Relaxed surfaces of GaC3Sc2Hf2 (R-3m)

Miller indices refer to the conventional cell with roughly a = 3.3 Å, c = 36.9 Å. A slab's termination, or an adsorbate's site, needn't be the most stable one. Unless it was free, the lattice is the bulk crystal's, which may come from another functional.

A (01-18) slab (15 C, 5 Ga, 10 Hf and 10 Sc atoms), relaxed in r2SCAN:
40
Lattice="3.2852 0 0 0 14.7292 0 0 0 25.5923" pbc="T T F"
Sc 0 4.745 7.46
C 1.643 3.312 7.688
Hf 0 1.661 7.92
C 1.643 0.071 7.981
Ga 1.643 7.242 8.144
Hf 0 13.183 8.15
C 1.643 11.561 8.189
Sc 0 10.035 8.299
Sc 1.643 3.463 9.956
C 0 1.899 10.131
Ga 0 6.014 10.153
Hf 1.643 0.234 10.295
C 0 13.327 10.368
Hf 1.643 11.683 10.491
C 0 10.026 10.569
Sc 1.643 8.513 10.759
Sc 0 1.965 12.411
C 1.643 0.415 12.578
Hf 0 13.47 12.687
Ga 1.643 4.471 12.796
C 1.643 11.835 12.796
Hf 0 10.201 12.906
C 1.643 8.527 13.014
Sc 0 6.977 13.181
Sc 1.643 0.429 14.833
C 0 13.645 15.023
Hf 1.643 11.988 15.102
C 0 10.344 15.224
Hf 1.643 8.707 15.297
Ga 0 2.928 15.44
C 0 7.042 15.461
Sc 1.643 5.479 15.636
Sc 0 13.636 17.293
Ga 1.643 1.699 17.449
Hf 0 10.488 17.443
C 1.643 12.109 17.403
C 1.643 8.87 17.612
Hf 0 7.281 17.672
C 1.643 5.63 17.904
Sc 0 4.197 18.132

A (0001) slab (3 C, 1 Ga, 2 Hf and 2 Sc atoms), relaxed in r2SCAN with the first 3 atoms held:
8
Lattice="3.2852 0 0 -1.6426 2.8451 0 0 0 25.2336" pbc="T T F"
C 0 1.897 11.115
Hf 0 0 12.477
C 1.643 0.948 13.812
Ga 0 0 7.542
Sc 1.643 0.948 9.919
Hf 0 1.897 15.093
C 0 0 16.557
Sc 1.643 0.948 17.642

A (0 1 -1 11) slab (30 C, 10 Ga, 20 Hf and 20 Sc atoms), relaxed in r2SCAN with the first 26 atoms held:
80
Lattice="6.5705 0 0 1.6426 16.3773 0 0 0 25.9661" pbc="T T F"
C 1.643 8.758 11.046
C 4.928 8.758 11.046
Sc 3.285 10.305 11.094
Sc 6.57 10.305 11.094
Ga 1.643 12.753 11.886
Ga 4.928 12.753 11.886
C 3.285 0.37 12.727
C 6.57 0.37 12.727
Sc 3.285 15.2 12.679
Sc 6.57 15.2 12.679
Hf 1.643 2.024 12.863
Hf 4.928 2.024 12.863
C 3.285 3.658 12.983
C 6.57 3.658 12.983
Hf 1.643 5.292 13.103
Hf 4.928 5.292 13.103
C 3.285 6.946 13.239
C 6.57 6.946 13.239
Sc 1.643 8.493 13.288
Sc 4.928 8.493 13.288
Ga 3.285 10.94 14.08
Ga 6.57 10.94 14.08
Sc 1.643 13.388 14.872
Sc 4.928 13.388 14.872
C 3.285 14.935 14.92
C 6.57 14.935 14.92
Sc 1.622 2.624 8.288
Sc 4.948 2.616 8.293
C 3.284 4.029 8.333
C 6.569 4.046 8.347
Ga 8.061 15.04 8.431
Hf 1.643 5.687 8.587
Hf 4.927 5.684 8.587
C 3.282 7.283 8.631
C 6.568 7.284 8.628
Hf 1.64 8.868 8.817
Hf 4.927 8.854 8.826
Sc 4.912 11.944 8.772
C 3.272 10.533 8.85
C 6.566 10.535 8.852
Sc 1.633 12.007 8.929
Ga 3.505 14.335 9.834
Ga 6.172 14.3 9.904
Sc 3.284 0.627 10.52
Sc 6.573 0.647 10.509
C 1.646 2.153 10.467
C 4.924 2.154 10.472
Hf 3.285 3.829 10.689
Hf 6.569 3.84 10.699
C 1.642 5.467 10.788
C 4.928 5.466 10.789
Hf 3.283 7.092 10.955
Hf 6.571 7.094 10.958
Hf 3.285 0.222 15.008
Hf 6.573 0.224 15.011
C 1.643 1.849 15.178
C 4.928 1.85 15.178
Hf 3.286 3.476 15.267
Hf 6.571 3.487 15.277
Sc 6.572 6.689 15.446
C 1.639 5.163 15.499
C 4.932 5.162 15.494
Sc 3.283 6.669 15.457
Ga 1.423 9.358 16.132
Ga 5.327 9.393 16.062
Sc 3.295 11.686 17.037
C 1.656 13.16 17.116
C 4.933 13.158 17.114
Hf 3.288 14.825 17.149
Hf 6.571 14.839 17.14
Sc 6.586 11.749 17.194
C 0.003 0.033 17.335
C 3.288 0.032 17.338
Hf 1.642 1.629 17.379
Hf 4.929 1.632 17.379
Ga 3.437 8.653 17.536
C 3.287 3.27 17.62
C 6.571 3.287 17.634
Sc 1.663 4.692 17.678
Sc 4.908 4.699 17.673

A (01-15) slab (24 C, 8 Ga, 16 Hf and 16 Sc atoms), relaxed in r2SCAN:
64
Lattice="6.5705 0 0 1.6426 13.486 0 0 0 25.6537" pbc="T T F"
Sc 3.275 10.729 7.584
Sc 6.579 10.732 7.589
C 1.643 9.418 8.019
C 4.927 9.427 8.002
Hf 3.276 7.819 8.58
Hf 6.579 7.82 8.58
Ga 1.647 12.699 8.692
C 1.642 6.311 8.889
C 4.928 6.314 8.905
Hf 6.57 4.758 9.348
Hf 3.285 4.758 9.35
C 1.645 3.193 9.661
C 4.925 3.189 9.652
Sc 3.286 1.727 9.974
Sc 6.569 1.742 10.001
Ga 3.642 12.489 10.099
Ga 6.22 12.49 10.102
Sc 4.928 9.895 10.254
Sc 1.642 9.973 10.319
C 3.274 8.469 10.698
C 6.582 8.468 10.696
Hf 1.643 6.862 11.174
Hf 4.928 6.854 11.165
C 3.286 5.271 11.511
C 6.569 5.271 11.514
Hf 1.646 3.67 11.894
Hf 4.924 3.673 11.897
C 3.285 2.043 12.264
C 6.571 2.021 12.259
Ga 4.935 11.537 12.636
Sc 1.644 0.554 12.7
Sc 4.926 0.557 12.699
Sc 3.284 8.93 12.954
Sc 6.572 8.928 12.954
Ga 1.635 11.434 13.018
C 1.643 7.442 13.389
C 4.928 7.464 13.395
Hf 3.281 5.815 13.76
Hf 6.575 5.812 13.757
C 1.642 4.214 14.143
C 4.929 4.213 14.14
Hf 3.285 2.623 14.48
Hf 6.571 2.631 14.488
C 1.654 1.016 14.955
C 4.917 1.016 14.957
Sc 4.928 12.997 15.335
Sc 1.643 13.075 15.4
Ga 2.928 10.482 15.554
Ga 6.921 10.48 15.552
Sc 4.929 7.742 15.653
Sc 1.642 7.757 15.68
C 3.283 6.292 15.992
C 6.573 6.296 16.001
Hf 1.642 4.726 16.303
Hf 4.929 4.726 16.306
C 6.57 3.17 16.748
C 3.286 3.173 16.765
Ga 4.924 10.271 16.962
Hf 1.652 1.665 17.074
Hf 4.919 1.664 17.073
C 3.285 0.067 17.635
C 6.571 0.058 17.651
Sc 3.295 12.241 18.07
Sc 6.562 12.239 18.065

A (0 1 -1 23) slab (24 C, 8 Ga, 16 Hf and 16 Sc atoms), relaxed in r2SCAN with the first 32 atoms held:
64
Lattice="3.2852 0 0 1.6426 25.2026 0 0 0 29.0828" pbc="T T F"
Hf 1.643 7.935 11.744
Hf 3.285 2.493 11.807
Ga 3.285 17.815 11.776
Sc 3.285 22.297 11.945
C 3.285 9.438 12.448
C 1.643 3.983 12.488
C 1.643 23.73 12.529
Sc 1.643 10.872 13.032
Hf 1.643 0.031 13.232
Hf 3.285 5.473 13.169
Ga 1.643 15.353 13.201
Sc 1.643 19.834 13.37
C 3.285 1.521 13.913
C 1.643 6.976 13.873
C 3.285 21.268 13.954
Sc 3.285 8.41 14.457
Hf 1.643 3.01 14.594
Ga 3.285 12.891 14.626
Hf 1.643 22.771 14.658
Sc 3.285 17.372 14.795
C 3.285 4.514 15.298
C 3.285 24.261 15.339
C 1.643 18.805 15.379
Sc 1.643 5.947 15.882
Hf 3.285 0.548 16.02
Ga 1.643 10.428 16.051
Hf 3.285 20.308 16.083
Sc 1.643 14.909 16.221
C 1.643 2.051 16.723
C 3.285 16.343 16.804
C 1.643 21.798 16.764
Sc 3.285 3.485 17.307
Ga 3.285 0.034 7.587
Sc 3.285 4.703 7.728
C 1.643 6.006 8.264
Ga 3.285 23.29 8.265
Sc 1.643 2.033 9.106
Hf 3.285 7.459 9.065
Ga 1.643 21.72 9.528
C 3.285 3.479 9.585
C 1.643 8.949 9.675
Hf 1.643 4.962 10.406
Hf 3.285 10.366 10.407
Sc 1.643 24.786 10.568
C 3.285 6.468 11.043
C 1.643 1 11.078
C 1.643 11.915 11.059
Sc 3.285 13.279 11.611
Ga 3.285 8.648 17.247
Hf 3.285 23.263 17.417
Hf 1.643 17.852 17.456
Sc 3.285 12.49 17.636
C 1.643 13.847 18.185
C 3.285 19.308 18.194
C 1.643 24.801 18.228
Sc 1.643 0.985 18.674
Hf 3.285 15.415 18.831
Hf 1.643 20.781 18.834
C 1.643 16.823 19.565
C 3.285 22.293 19.648
Sc 1.643 23.643 20.126
Hf 3.285 18.3 20.163
C 1.643 19.762 20.966
Sc 3.285 21.043 21.535

A (0 1 -1 23) slab (36 C, 12 Ga, 24 Hf and 24 Sc atoms), relaxed in r2SCAN with the first 32 atoms held:
96
Lattice="3.2852 0 0 1.6426 25.2026 0 0 0 34.7837" pbc="T T F"
Hf 1.643 3.01 14.594
Ga 3.285 12.891 14.626
Hf 1.643 22.771 14.658
Sc 3.285 17.372 14.795
C 3.285 4.514 15.298
C 3.285 24.261 15.339
C 1.643 18.805 15.379
Sc 1.643 5.947 15.882
Hf 3.285 0.548 16.02
Ga 1.643 10.428 16.051
Hf 3.285 20.308 16.083
Sc 1.643 14.909 16.221
C 1.643 2.051 16.723
C 3.285 16.343 16.804
C 1.643 21.798 16.764
Sc 3.285 3.485 17.307
Hf 3.285 23.288 17.445
Ga 3.285 7.966 17.477
Hf 1.643 17.846 17.508
Sc 3.285 12.447 17.646
C 1.643 24.791 18.149
C 1.643 13.881 18.23
C 3.285 19.336 18.189
Sc 1.643 1.022 18.732
Ga 1.643 5.503 18.902
Hf 3.285 15.384 18.933
Hf 1.643 20.826 18.87
Sc 1.643 9.985 19.071
C 1.643 16.874 19.614
C 3.285 22.329 19.574
C 3.285 11.418 19.655
Sc 1.643 23.763 20.158
Ga 3.285 0.09 7.579
Sc 3.285 4.769 7.734
Ga 3.285 23.338 8.221
C 1.643 6.059 8.28
Sc 1.643 2.081 9.112
Hf 3.285 7.517 9.099
Ga 1.643 21.782 9.509
C 3.285 3.528 9.579
C 1.643 8.986 9.708
Hf 1.643 5.014 10.413
Hf 3.285 10.402 10.446
Sc 1.643 24.833 10.566
C 1.643 1.038 11.08
C 3.285 6.508 11.062
C 1.643 11.959 11.069
Sc 3.285 13.318 11.589
Hf 3.285 2.532 11.827
Hf 1.643 7.969 11.817
Sc 3.285 22.365 11.95
Ga 3.285 17.015 12.006
C 1.643 4.022 12.46
C 3.285 9.496 12.469
C 1.643 23.751 12.52
Sc 1.643 10.931 13.082
Hf 3.285 5.49 13.193
Ga 1.643 15.278 13.193
Hf 1.643 0.058 13.255
Sc 1.643 19.779 13.383
C 3.285 1.54 13.895
C 1.643 7.007 13.879
C 3.285 21.206 13.857
Sc 3.285 8.438 14.493
Hf 1.643 12.905 20.345
Hf 3.285 18.357 20.271
Ga 3.285 2.831 20.442
Sc 3.285 7.47 20.444
C 1.643 8.904 21.064
C 3.285 14.396 21.071
C 1.643 19.914 21.098
Sc 3.285 21.373 21.554
Hf 1.643 15.853 21.691
Ga 1.643 0.554 21.829
Hf 3.285 10.416 21.751
Sc 1.643 4.936 21.86
C 3.285 6.387 22.466
C 1.643 11.897 22.487
C 3.285 17.397 22.489
Sc 1.643 18.765 22.953
Ga 1.643 23.955 22.976
Hf 1.643 7.918 23.113
Hf 3.285 13.359 23.122
Sc 3.285 2.56 23.425
C 1.643 3.932 23.899
C 3.285 9.388 23.873
C 1.643 14.897 23.938
Sc 3.285 16.271 24.385
Hf 3.285 5.495 24.494
Hf 1.643 10.853 24.52
C 1.643 6.912 25.232
C 3.285 12.374 25.357
Hf 3.285 8.37 25.833
Sc 1.643 13.721 25.825
C 1.643 9.834 26.651
Sc 3.285 11.104 27.226

A (0 1 -1 11) slab (15 C, 5 Ga, 10 Hf and 10 Sc atoms), relaxed in r2SCAN with the first 14 atoms held:
40
Lattice="3.2852 0 0 1.6426 16.3773 0 0 0 25.174" pbc="T T F"
Hf 3.285 3.836 10.67
C 1.643 5.47 10.79
Hf 3.285 7.104 10.91
C 1.643 8.758 11.046
Sc 3.285 10.305 11.094
Ga 1.643 12.753 11.886
C 3.285 0.37 12.727
Sc 3.285 15.2 12.679
Hf 1.643 2.024 12.863
C 3.285 3.658 12.983
Hf 1.643 5.292 13.103
C 3.285 6.946 13.239
Sc 1.643 8.493 13.288
Ga 3.285 10.94 14.08
Ga 1.643 15.385 8.144
Sc 1.643 2.566 8.278
C 3.285 4.019 8.342
Hf 1.643 5.664 8.571
C 3.285 7.282 8.613
Hf 1.643 8.866 8.806
C 3.285 10.544 8.838
Sc 1.643 11.987 8.839
Ga 3.285 14.278 9.92
Sc 3.285 0.656 10.518
C 1.643 2.16 10.482
Sc 1.643 13.35 14.852
C 3.285 14.914 14.917
Hf 3.285 0.205 15.01
C 1.643 1.837 15.179
Hf 3.285 3.48 15.274
C 1.643 5.166 15.514
Sc 3.285 6.721 15.456
Ga 1.643 9.319 16.104
Sc 3.285 11.668 17.067
C 1.643 13.135 17.093
Hf 3.285 14.792 17.134
C 3.285 0.009 17.326
Hf 1.643 1.596 17.377
C 3.285 3.25 17.626
Sc 1.643 4.653 17.681

A (0 1 -1 14) slab (18 C, 6 Ga, 12 Hf and 12 Sc atoms), relaxed in r2SCAN with the first 18 atoms held:
48
Lattice="3.2852 0 0 0 18.3213 0 0 0 26.5647" pbc="T T F"
Sc 1.643 17.813 11.223
Sc 0 6.224 11.421
C 1.643 7.754 11.654
Hf 0 9.38 11.988
Ga 0 1.827 12.302
C 1.643 10.988 12.302
Hf 0 12.595 12.617
C 1.643 14.221 12.95
Sc 0 15.751 13.183
Sc 1.643 4.162 13.382
C 0 5.692 13.615
Hf 1.643 7.318 13.948
C 0 8.926 14.263
Ga 1.643 18.087 14.263
Hf 1.643 10.534 14.577
C 0 12.159 14.911
Sc 1.643 13.69 15.144
Sc 0 2.1 15.342
Sc 0 10.574 7.5
C 1.643 11.959 7.733
Hf 0 13.567 8.178
C 1.643 15.148 8.416
Ga 0 5.395 8.718
Hf 0 16.7 8.794
C 1.643 0.05 9.047
Sc 0 1.501 9.257
Sc 1.643 8.252 9.478
C 0 9.767 9.586
Hf 1.643 11.441 10.049
Ga 1.643 3.904 10.231
C 0 13.05 10.324
Hf 1.643 14.652 10.695
C 0 16.287 10.977
C 1.643 3.626 15.588
Hf 0 5.261 15.869
C 1.643 6.864 16.241
Ga 0 16.01 16.334
Hf 0 8.473 16.515
C 1.643 10.146 16.979
Sc 0 11.662 17.087
Sc 1.643 0.091 17.308
C 0 1.542 17.518
Hf 1.643 3.214 17.771
Ga 1.643 14.518 17.846
C 0 4.765 18.148
Hf 1.643 6.347 18.387
C 0 7.954 18.832
Sc 1.643 9.34 19.065

A (0 1 -1 17) slab (18 C, 6 Ga, 12 Hf and 12 Sc atoms), relaxed in r2SCAN with the first 19 atoms held:
48
Lattice="3.2852 0 0 1.6426 20.4772 0 0 0 26.4368" pbc="T T F"
C 1.643 6.279 11.387
Ga 3.285 0.317 11.464
C 3.285 14.832 11.542
Hf 3.285 7.865 11.874
Sc 1.643 16.333 11.92
C 1.643 9.436 12.341
Sc 1.643 2.538 12.762
Hf 3.285 11.006 12.808
C 3.285 4.039 13.141
Ga 3.285 18.554 13.218
C 1.643 12.592 13.296
Hf 1.643 5.625 13.628
Sc 3.285 14.093 13.674
C 3.285 7.196 14.095
Sc 3.285 0.298 14.516
Hf 1.643 8.766 14.562
C 1.643 1.799 14.895
Ga 1.643 16.314 14.972
C 3.285 10.352 15.05
Sc 3.285 9.464 7.542
C 1.643 10.834 7.889
Ga 3.285 4.871 7.974
Hf 3.285 12.385 8.485
C 1.643 13.943 8.877
Ga 1.643 3.278 9.212
Sc 1.643 7.013 9.265
Hf 3.285 15.447 9.395
C 3.285 8.517 9.552
C 1.643 17.072 9.821
Hf 1.643 10.104 10.151
Sc 3.285 18.498 10.18
C 3.285 11.686 10.581
Sc 3.285 4.808 11.055
Hf 1.643 13.232 11.09
Hf 3.285 3.388 15.339
Sc 1.643 11.879 15.384
C 1.643 4.933 15.861
Hf 3.285 6.491 16.279
Sc 3.285 18.579 16.263
Ga 3.285 14.721 16.4
C 1.643 19.998 16.614
C 1.643 8.105 16.88
Hf 1.643 1.166 17.034
Sc 3.285 9.517 17.143
C 3.285 2.664 17.559
Hf 1.643 4.219 17.951
C 3.285 5.775 18.54
Sc 1.643 7.131 18.917

A (0 1 -1 20) slab (21 C, 7 Ga, 14 Hf and 14 Sc atoms), relaxed in r2SCAN with the first 24 atoms held:
56
Lattice="3.2852 0 0 0 22.7848 0 0 0 27.8342" pbc="T T F"
Hf 0 6.595 11.754
C 0 13.567 11.959
Sc 1.643 1.215 12.229
C 1.643 8.125 12.341
Ga 1.643 19.517 12.341
Sc 1.643 15.034 12.452
C 0 2.683 12.722
Hf 0 9.654 12.927
Hf 1.643 4.227 13.331
C 1.643 11.198 13.535
Sc 0 21.632 13.806
C 0 5.756 13.917
Ga 0 17.149 13.917
Sc 0 12.666 14.028
C 1.643 0.314 14.299
Hf 1.643 7.286 14.504
Hf 0 1.858 14.907
C 0 8.83 15.112
Sc 1.643 19.263 15.382
C 1.643 3.388 15.494
Ga 1.643 14.78 15.494
Sc 1.643 10.297 15.605
C 0 20.731 15.875
Hf 0 4.917 16.08
Sc 0 8.546 7.551
Ga 0 3.847 7.708
C 1.643 9.875 8.009
Ga 1.643 1.948 8.533
Hf 0 11.376 8.726
Sc 1.643 5.956 9.088
C 1.643 12.891 9.237
C 0 7.435 9.478
Ga 0 0.437 9.876
Hf 0 14.353 9.869
Hf 1.643 8.966 10.207
C 1.643 15.935 10.42
Sc 0 3.607 10.698
C 0 10.507 10.759
Sc 0 17.331 10.896
C 1.643 5.056 11.123
Hf 1.643 12.009 11.391
Hf 1.643 22.279 16.442
C 1.643 6.482 16.771
Ga 0 13.074 16.799
Sc 0 16.936 16.95
C 0 0.995 17.077
Sc 0 7.888 17.134
C 1.643 18.327 17.413
Hf 1.643 2.514 17.622
Hf 0 19.93 17.957
C 0 4.071 18.35
C 1.643 21.385 18.596
Sc 1.643 5.454 18.753
Hf 0 0.115 19.108
C 1.643 1.619 19.814
Sc 0 2.937 20.305

A (0 1 -1 17) slab (18 C, 6 Ga, 12 Hf and 12 Sc atoms), relaxed in r2SCAN with the first 23 atoms held:
48
Lattice="3.2852 0 0 1.6426 20.4772 0 0 0 27.7348" pbc="T T F"
Hf 3.285 3.068 11.418
Sc 1.643 11.536 11.464
C 1.643 4.639 11.885
Sc 3.285 18.218 12.306
Hf 3.285 6.209 12.352
C 1.643 19.719 12.685
C 1.643 7.795 12.84
Ga 3.285 13.757 12.762
Hf 1.643 0.828 13.172
Sc 3.285 9.296 13.218
C 3.285 2.399 13.639
Hf 1.643 3.969 14.106
Sc 1.643 15.978 14.06
C 3.285 17.479 14.439
Ga 1.643 11.517 14.516
C 3.285 5.555 14.594
Hf 1.643 19.065 14.926
Sc 1.643 7.056 14.972
C 1.643 0.158 15.393
Sc 3.285 13.738 15.814
Hf 3.285 1.729 15.86
C 1.643 15.239 16.193
Ga 3.285 9.277 16.271
Ga 1.643 20.371 7.619
Ga 3.285 18.559 8.654
Sc 1.643 2.371 8.783
C 3.285 3.811 9.214
Hf 1.643 5.331 9.765
Ga 1.643 17.167 10.124
C 3.285 6.927 10.182
Sc 3.285 0.029 10.58
Hf 1.643 8.438 10.69
C 1.643 1.493 10.886
C 3.285 10.075 11.123
C 1.643 3.354 16.43
Hf 3.285 16.829 16.638
Sc 3.285 4.782 16.668
C 1.643 18.377 17.156
Sc 1.643 11.565 17.541
Hf 3.285 19.933 17.581
C 3.285 12.993 17.914
C 3.285 1.067 18.185
Hf 1.643 14.611 18.332
Sc 1.643 2.474 18.479
C 3.285 16.118 18.86
Hf 1.643 17.66 19.249
C 3.285 19.218 19.841
Sc 3.285 0.09 20.223

A (0 1 -1 17) slab (27 C, 9 Ga, 18 Hf and 18 Sc atoms), relaxed in r2SCAN with the first 24 atoms held:
72
Lattice="3.2852 0 0 1.6426 20.4772 0 0 0 32.9971" pbc="T T F"
Hf 1.643 3.969 14.106
Sc 1.643 15.978 14.06
C 3.285 17.479 14.439
Ga 1.643 11.517 14.516
C 3.285 5.555 14.594
Hf 1.643 19.065 14.926
Sc 1.643 7.056 14.972
C 1.643 0.158 15.393
Sc 3.285 13.738 15.814
Hf 3.285 1.729 15.86
C 1.643 15.239 16.193
C 1.643 3.315 16.348
Ga 3.285 9.277 16.271
Sc 3.285 4.816 16.727
Hf 3.285 16.825 16.681
C 1.643 18.396 17.148
Sc 1.643 11.498 17.569
Hf 3.285 19.966 17.615
C 3.285 12.999 17.947
Ga 1.643 7.037 18.025
C 3.285 1.075 18.102
Hf 1.643 14.585 18.435
Sc 1.643 2.576 18.481
C 3.285 16.156 18.902
Ga 1.643 20.383 7.623
Ga 3.285 18.574 8.655
Sc 1.643 2.386 8.782
C 3.285 3.813 9.216
Hf 1.643 5.34 9.765
Ga 1.643 17.205 10.148
C 3.285 6.908 10.178
Sc 3.285 0.061 10.586
Hf 1.643 8.405 10.693
C 1.643 1.515 10.887
C 3.285 10.026 11.093
Hf 3.285 3.097 11.427
Sc 1.643 11.443 11.408
C 1.643 4.666 11.879
Sc 3.285 18.282 12.336
Hf 3.285 6.213 12.398
C 1.643 19.745 12.676
C 1.643 7.821 12.836
Ga 3.285 13.457 12.934
Hf 1.643 0.853 13.191
Sc 3.285 9.332 13.239
C 3.285 2.415 13.625
Sc 3.285 9.213 19.285
Hf 1.643 17.727 19.346
C 1.643 10.725 19.695
C 3.285 19.344 19.935
Ga 3.285 4.611 19.959
Sc 3.285 0.423 20.199
Hf 3.285 12.317 20.161
C 1.643 13.895 20.681
Sc 1.643 6.903 21.039
Hf 3.285 15.44 21.097
Ga 1.643 2.765 21.421
C 3.285 8.44 21.436
C 1.643 17.072 21.693
Hf 1.643 10.042 21.861
Sc 3.285 18.501 21.934
C 3.285 11.611 22.406
Hf 1.643 13.153 22.839
Sc 3.285 4.809 22.923
C 1.643 6.242 23.209
C 3.285 14.776 23.453
Hf 3.285 7.85 23.57
Sc 1.643 16.179 23.722
C 1.643 9.364 24.102
Hf 3.285 10.883 24.491
C 1.643 12.452 25.095
Sc 3.285 13.787 25.481

A (0 1 -1 20) slab (21 C, 7 Ga, 14 Hf and 14 Sc atoms), relaxed in r2SCAN with the first 31 atoms held:
56
Lattice="3.2852 0 0 0 22.7848 0 0 0 29.2993" pbc="T T F"
C 0 9.729 11.848
Sc 1.643 20.162 12.118
C 1.643 4.287 12.229
Ga 1.643 15.68 12.229
Sc 1.643 11.197 12.341
C 0 21.63 12.611
Hf 0 5.817 12.816
Hf 1.643 0.389 13.219
C 1.643 7.361 13.424
Sc 0 17.794 13.695
C 0 1.919 13.806
Ga 0 13.311 13.806
Sc 0 8.828 13.917
C 1.643 19.261 14.187
Hf 1.643 3.448 14.392
Hf 0 20.806 14.796
C 0 4.992 15.001
Sc 1.643 15.426 15.271
Ga 1.643 10.943 15.382
C 1.643 22.335 15.382
Sc 1.643 6.46 15.494
C 0 16.893 15.764
Hf 0 1.08 15.969
Hf 1.643 18.437 16.372
C 1.643 2.624 16.577
Sc 0 13.057 16.847
Ga 0 8.574 16.959
C 0 19.967 16.959
Sc 0 4.091 17.07
C 1.643 14.525 17.34
Hf 1.643 21.496 17.545
Ga 0 20.91 8.276
Sc 1.643 2.303 9.014
Ga 1.643 19.119 9.236
C 0 3.646 9.474
Hf 1.643 5.155 10.177
Sc 0 22.584 10.591
C 0 6.677 10.692
Ga 0 17.724 10.842
C 1.643 1.222 10.965
Hf 1.643 8.163 11.326
Hf 0 2.768 11.681
Hf 0 16.074 17.899
C 0 0.281 18.238
Sc 1.643 10.758 18.398
C 1.643 17.579 18.546
Sc 1.643 1.699 18.602
C 0 12.153 18.88
Hf 0 19.094 19.086
Hf 1.643 13.734 19.425
C 1.643 20.656 19.817
C 0 15.195 20.065
Sc 0 22.036 20.213
Hf 1.643 16.7 20.574
C 0 18.211 21.282
Sc 1.643 19.522 21.772
